Relaxed crystal structures

ReOs3B2 (P3m1), relaxed in r2SCAN:
{"group": "P3m1", "cell": {"a": 2.847, "c": 9.96}, "sites": [["Re", "1b", "1/3", "2/3", 0.104], ["B", "1c", "2/3", "1/3", 0.2499], ["Os", "1b", "1/3", "2/3", 0.3915], ["Os", "1c", "2/3", "1/3", 0.605], ["B", "1b", "1/3", "2/3", 0.7479], ["Os", "1c", "2/3", "1/3", 0.8905]]}

Re7Os2B3 (P-6m2), relaxed in r2SCAN:
{"group": "P-6m2", "cell": {"a": 2.828, "c": 21.689}, "sites": [["B", "1e", "2/3", "1/3", 0], ["Re", "2h", "1/3", "2/3", 0.0671], ["Os", "2i", "2/3", "1/3", 0.1658], ["Re", "2h", "1/3", "2/3", 0.2646], ["B", "2i", "2/3", "1/3", 0.3321], ["Re", "2h", "1/3", "2/3", 0.3997], ["Re", "1f", "2/3", "1/3", 0.5]]}

ReOs2B (P3m1), no spin, relaxed in r2SCAN:
{"group": "P3m1", "cell": {"a": 2.828, "c": 7.124}, "sites": [["B", "1c", "2/3", "1/3", 0], ["Re", "1b", "1/3", "2/3", 0.208], ["Os", "1c", "2/3", "1/3", 0.5036], ["Os", "1b", "1/3", "2/3", 0.8044]]}

ReOs3B2 (P3m1), relaxed in r2SCAN:
{"group": "P3m1", "cell": {"a": 2.812, "c": 10.13}, "sites": [["Re", "1b", "1/3", "2/3", 0], ["B", "1c", "2/3", "1/3", 0.1457], ["B", "1b", "1/3", "2/3", 0.2183], ["Os", "1c", "2/3", "1/3", 0.3629], ["Os", "1b", "1/3", "2/3", 0.5758], ["Os", "1c", "2/3", "1/3", 0.7873]]}

Re2OsIrB2 (P3m1), no spin, relaxed in r2SCAN:
{"group": "P3m1", "cell": {"a": 2.82, "c": 10.173}, "sites": [["Re", "1b", "1/3", "2/3", 0], ["B", "1c", "2/3", "1/3", 0.1476], ["B", "1b", "1/3", "2/3", 0.2153], ["Re", "1c", "2/3", "1/3", 0.3655], ["Os", "1b", "1/3", "2/3", 0.5722], ["Ir", "1c", "2/3", "1/3", 0.7895]]}
